Relaxed structures from a DFT study of these cases:
- a top In atom (originally bonded to 5 O) carrying 1 hfac (the surface has 1 H on its O atoms) on bare bixbyite In2O3(111)
- the reaction In* + Hhfac(g) → In(hfac)* + H* (on O) at a top In atom (originally bonded to 5 O) on bare bixbyite In2O3(111)

They can include metastable forms and reference structures, such as a clean host or a free molecule. Learned potentials proposed many of the starting structures, and made any amorphous part.

A slab (C5F6H2In48O74), relaxed in r2SCAN+rVV10 with the first 40 atoms held:
135
Lattice="14.3236 0 0 -7.1618 12.4046 0 0 0 27.5" pbc="T T F"
O -0.072 6.263 6
O 1.769 9.211 6
O -1.705 9.331 6
O 3.417 6.011 6.369
O -3.668 6.436 6.37
O 0.243 12.359 6.369
O 10.505 0.03 6.508
O 8.788 2.981 6.468
O 1.933 3.287 6.508
O 5.347 3.3 6.468
O 7.343 6.12 6.468
O 9.039 9.083 6.508
In -0.003 8.268 6.784
In 6.966 1.944 6.857
In 9.152 5.06 6.857
In 5.36 5.396 6.857
In -1.804 5.543 6.966
In 3.259 8.071 6.965
In -1.463 11.191 6.966
In 10.611 2.016 7.104
In 3.6 2.203 7.105
In 1.517 5.307 7.093
In 7.267 8.181 7.105
In -3.327 8.433 7.094
In 1.802 11.065 7.093
In 0.326 2.225 7.333
In -5.4 11.005 7.333
In 5.066 11.575 7.333
O 1.904 0.682 7.372
O 12.775 1.308 7.37
O 6.798 10.41 7.373
O 5.116 0.781 7.595
O 11.085 4.04 7.595
O 5.277 7.579 7.595
O -0.346 4.232 7.854
O 3.665 9.989 7.854
O -3.326 10.585 7.854
O 1.596 7.308 8.069
O -1.633 7.364 8.07
O 0.03 10.133 8.069
O 5.474 5.038 8.944
O 8.794 5.148 8.947
O 7.219 2.194 8.953
O 10.513 1.808 9.231
O 3.467 2.38 9.235
O 7.498 8.204 9.227
O 1.931 4.862 9.362
O -3.905 8.297 9.375
O 1.976 11.649 9.365
O 0.302 1.989 9.467
O -5.6 11.159 9.477
O 5.28 11.684 9.474
In 10.502 3.988 9.733
In 5.619 7.125 9.743
In 5.341 1.288 9.755
In 12.58 1.362 9.801
In 6.85 10.21 9.8
In 2.03 0.845 9.865
In 7.16 4.128 9.969
In -0.004 4.153 9.977
In -3.58 10.338 9.981
In 3.571 10.331 9.971
In 1.732 6.906 10.13
In -2.027 7.427 10.145
In 0.303 10.454 10.121
In 8.706 1.139 10.185
In 3.806 4.288 10.158
In 8.982 6.976 10.18
O -1.96 3.398 10.541
O -0.312 6.241 10.549
O 1.885 9.011 10.46
O -1.579 9.55 10.476
O 5.187 9.034 10.574
O -3.283 12.397 10.616
O 6.819 0.072 10.711
O 10.829 5.864 10.694
O 3.838 6.455 10.665
O 5.524 3.105 10.981
O 8.862 3.208 10.985
O 7.115 6.072 10.976
O 1.582 0.99 11.942
O 12.757 0.998 11.886
O 7.142 10.509 11.85
O 0.281 3.927 12.091
O -3.841 10.1 12.107
O 3.499 10.683 12.096
O 3.277 4.242 12.29
O 9.201 7.487 12.346
O 9.042 0.688 12.351
O 1.639 6.942 12.403
O -1.939 7.565 12.483
O 0.356 10.265 12.528
In 2.083 9.088 12.608
In -1.759 9.64 12.625
In -1.629 3.023 12.729
In 7.051 0.07 12.839
In -0.24 6.034 12.773
In 10.738 6.081 12.819
In 3.739 6.266 12.794
In 5.353 9.587 12.842
In -3.835 12.263 12.867
In 11.06 0.19 12.967
In 1.839 2.849 13.021
In 8.637 9.471 12.981
In 7.162 12.338 13.047
In 8.943 2.872 13.084
In 5.177 3.22 13.08
In 7.372 6.326 13.077
O -1.946 4.977 13.438
O 3.818 8.239 13.447
O -1.885 11.581 13.443
O 6.969 2.137 13.482
O 8.988 4.965 13.469
O 5.554 5.297 13.451
O 3.646 1.864 13.6
O 10.898 2.247 13.574
O 6.925 8.32 13.583
O -5.477 11.36 13.934
O 5.413 11.471 13.919
O 0.014 1.972 14.047
O 1.214 4.745 14.506
O -0.035 7.412 14.6
H -0.054 2 15.008
F 1.631 9.636 15.323
C 1.692 5.188 15.583
C 0.747 7.463 15.572
F 3.844 4.236 15.717
C 1.539 6.457 16.136
F 2.162 2.959 16.225
C 0.866 8.879 16.169
C 2.631 4.211 16.314
F -0.323 9.475 16.251
H 2.086 6.686 17.037
F 1.447 8.923 17.365
F 2.808 4.5 17.603

A slab (C5F6H2In48O74), relaxed in r2SCAN+rVV10 with the first 40 atoms held:
135
Lattice="14.3236 0 0 -7.1618 12.4046 0 0 0 27.5" pbc="T T F"
O -0.072 6.263 6
O 1.769 9.211 6
O -1.705 9.331 6
O 3.417 6.011 6.369
O -3.668 6.436 6.37
O 0.243 12.359 6.369
O 10.505 0.03 6.508
O 8.788 2.981 6.468
O 1.933 3.287 6.508
O 5.347 3.3 6.468
O 7.343 6.12 6.468
O 9.039 9.083 6.508
In -0.003 8.268 6.784
In 6.966 1.944 6.857
In 9.152 5.06 6.857
In 5.36 5.396 6.857
In -1.804 5.543 6.966
In 3.259 8.071 6.965
In -1.463 11.191 6.966
In 10.611 2.016 7.104
In 3.6 2.203 7.105
In 1.517 5.307 7.093
In 7.267 8.181 7.105
In -3.327 8.433 7.094
In 1.802 11.065 7.093
In 0.326 2.225 7.333
In -5.4 11.005 7.333
In 5.066 11.575 7.333
O 1.904 0.682 7.372
O 12.775 1.308 7.37
O 6.798 10.41 7.373
O 5.116 0.781 7.595
O 11.085 4.04 7.595
O 5.277 7.579 7.595
O -0.346 4.232 7.854
O 3.665 9.989 7.854
O -3.326 10.585 7.854
O 1.596 7.308 8.069
O -1.633 7.364 8.07
O 0.03 10.133 8.069
O 5.475 5.039 8.944
O 8.794 5.149 8.947
O 7.219 2.194 8.953
O 10.514 1.808 9.231
O 3.467 2.38 9.235
O 7.498 8.204 9.227
O 1.931 4.862 9.362
O -3.905 8.296 9.375
O 1.977 11.648 9.365
O 0.302 1.99 9.467
O -5.6 11.159 9.476
O 5.28 11.684 9.474
In 10.503 3.988 9.734
In 5.619 7.125 9.743
In 5.341 1.288 9.755
In 12.58 1.362 9.801
In 6.85 10.21 9.8
In 2.03 0.845 9.865
In 7.16 4.129 9.969
In -0.004 4.152 9.977
In -3.581 10.338 9.981
In 3.571 10.33 9.971
In 1.731 6.906 10.13
In -2.027 7.427 10.145
In 0.303 10.454 10.12
In 8.706 1.139 10.184
In 3.806 4.288 10.157
In 8.981 6.976 10.181
O -1.959 3.398 10.541
O -0.313 6.241 10.549
O 1.885 9.011 10.46
O -1.579 9.549 10.476
O 5.187 9.034 10.574
O -3.284 12.397 10.615
O 6.819 0.071 10.71
O 10.829 5.865 10.695
O 3.837 6.456 10.665
O 5.525 3.105 10.98
O 8.863 3.208 10.985
O 7.116 6.072 10.977
O 1.582 0.99 11.942
O 12.757 0.998 11.885
O 7.142 10.509 11.851
O 0.281 3.929 12.093
O -3.841 10.1 12.107
O 3.499 10.682 12.097
O 3.278 4.242 12.288
O 9.202 7.486 12.348
O 9.042 0.688 12.35
O 1.637 6.941 12.404
O -1.935 7.566 12.487
O 0.355 10.265 12.527
In 2.083 9.088 12.609
In -1.761 9.641 12.623
In -1.628 3.022 12.729
In 7.051 0.07 12.838
In -0.242 6.035 12.772
In 10.738 6.081 12.82
In 3.738 6.266 12.794
In 5.352 9.586 12.842
In -3.835 12.263 12.866
In 11.06 0.189 12.967
In 1.84 2.849 13.022
In 8.637 9.47 12.982
In 7.162 12.337 13.047
In 8.943 2.872 13.084
In 5.178 3.219 13.079
In 7.371 6.325 13.078
O -1.947 4.976 13.438
O 5.553 5.297 13.45
O 3.817 8.239 13.448
O -1.885 11.581 13.441
O 6.97 2.137 13.481
O 8.988 4.965 13.469
O 3.648 1.862 13.596
O 10.898 2.247 13.574
O 6.925 8.319 13.583
O -5.476 11.36 13.933
O 5.413 11.471 13.918
O 0.012 1.97 14.047
O 1.244 4.714 14.511
O -0.024 7.374 14.623
H -0.057 2 15.008
F 1.592 9.625 15.327
C 1.734 5.159 15.582
C 0.771 7.427 15.584
F 3.891 4.215 15.703
C 1.582 6.428 16.134
F 2.216 2.933 16.227
C 0.878 8.841 16.192
C 2.682 4.187 16.308
F -0.321 9.404 16.325
H 2.139 6.663 17.027
F 1.502 8.887 17.367
F 2.867 4.48 17.595

A slab (C5F6H2In48O74), relaxed in r2SCAN+rVV10 with the first 40 atoms held:
135
Lattice="14.3236 0 0 -7.1618 12.4046 0 0 0 27.5" pbc="T T F"
O -0.072 6.263 6
O 1.769 9.211 6
O -1.705 9.331 6
O 3.417 6.011 6.369
O -3.668 6.436 6.37
O 0.243 12.359 6.369
O 10.505 0.03 6.508
O 8.788 2.981 6.468
O 1.933 3.287 6.508
O 5.347 3.3 6.468
O 7.343 6.12 6.468
O 9.039 9.083 6.508
In -0.003 8.268 6.784
In 6.966 1.944 6.857
In 9.152 5.06 6.857
In 5.36 5.396 6.857
In -1.804 5.543 6.966
In 3.259 8.071 6.965
In -1.463 11.191 6.966
In 10.611 2.016 7.104
In 3.6 2.203 7.105
In 1.517 5.307 7.093
In 7.267 8.181 7.105
In -3.327 8.433 7.094
In 1.802 11.065 7.093
In 0.326 2.225 7.333
In -5.4 11.005 7.333
In 5.066 11.575 7.333
O 1.904 0.682 7.372
O 12.775 1.308 7.37
O 6.798 10.41 7.373
O 5.116 0.781 7.595
O 11.085 4.04 7.595
O 5.277 7.579 7.595
O -0.346 4.232 7.854
O 3.665 9.989 7.854
O -3.326 10.585 7.854
O 1.596 7.308 8.069
O -1.633 7.364 8.07
O 0.03 10.133 8.069
O 7.209 2.201 8.961
O 5.444 5.043 8.965
O 8.801 5.142 8.951
O 10.506 1.812 9.231
O 3.482 2.381 9.24
O 7.489 8.212 9.231
O 1.935 4.86 9.38
O -3.91 8.292 9.356
O 1.972 11.647 9.367
O 0.303 1.985 9.468
O -5.594 11.161 9.477
O 5.277 11.682 9.464
In 5.349 1.293 9.754
In 12.573 1.363 9.821
In 10.518 3.985 9.751
In 5.594 7.12 9.763
In 6.85 10.223 9.818
In 2.037 0.854 9.86
In -0.012 4.14 9.97
In 7.152 4.135 9.977
In -3.582 10.324 9.955
In 3.575 10.34 9.971
In 1.737 6.905 10.13
In -2.042 7.434 10.124
In 0.307 10.452 10.114
In 8.709 1.144 10.193
In 3.789 4.268 10.221
In 8.973 6.976 10.17
O -0.313 6.278 10.492
O 1.877 8.999 10.478
O -1.571 9.534 10.479
O -1.949 3.398 10.563
O 5.181 9.033 10.576
O -3.258 12.368 10.583
O 6.819 0.061 10.709
O 10.839 5.884 10.697
O 3.803 6.43 10.742
O 5.517 3.101 11.025
O 8.855 3.214 10.992
O 7.118 6.08 10.964
O 1.714 1.031 11.939
O 12.723 0.967 11.871
O 7.134 10.577 11.862
O 0.313 4.034 12.068
O -3.847 10.05 12.072
O 3.483 10.706 12.082
O 9.206 7.494 12.341
O 9.021 0.695 12.357
O 3.29 4.145 12.399
O 1.556 6.96 12.538
O -1.908 7.573 12.564
In 2.089 9.106 12.617
In -1.758 9.647 12.614
O 0.352 10.265 12.584
In -0.32 6.02 12.652
In 7.039 0.08 12.835
In -1.547 2.963 12.846
In 10.716 6.06 12.828
In 5.352 9.63 12.843
In -3.872 12.158 12.758
In 3.686 6.263 12.881
In 11.054 0.201 12.98
In 8.604 9.485 12.969
In 1.733 2.873 13.131
In 8.947 2.873 13.095
In 5.228 3.297 13.141
In 7.39 6.367 13.064
In 0 0.028 13.152
O -1.967 4.963 13.412
O 5.576 5.376 13.393
O 3.819 8.274 13.426
O -1.912 11.587 13.417
O 6.955 2.139 13.504
O 8.968 4.97 13.464
O 10.885 2.249 13.58
O 6.918 8.347 13.568
O 3.71 1.716 13.698
O -5.461 11.351 13.925
O 5.394 11.475 13.939
O 0.028 1.997 13.967
H 3.854 1.619 14.649
O 1.409 4.641 14.735
F -0.195 6.68 15.116
O 4.242 3.7 15.28
C 1.954 5.609 15.299
F 1.49 7.974 15.543
C 3.298 5.855 15.628
C 4.321 4.881 15.656
C 0.997 6.741 15.762
F 6.66 4.529 15.964
H 3.531 6.826 16.044
F 5.978 6.585 16.066
C 5.644 5.315 16.331
F 0.74 6.63 17.064
F 5.5 5.202 17.665
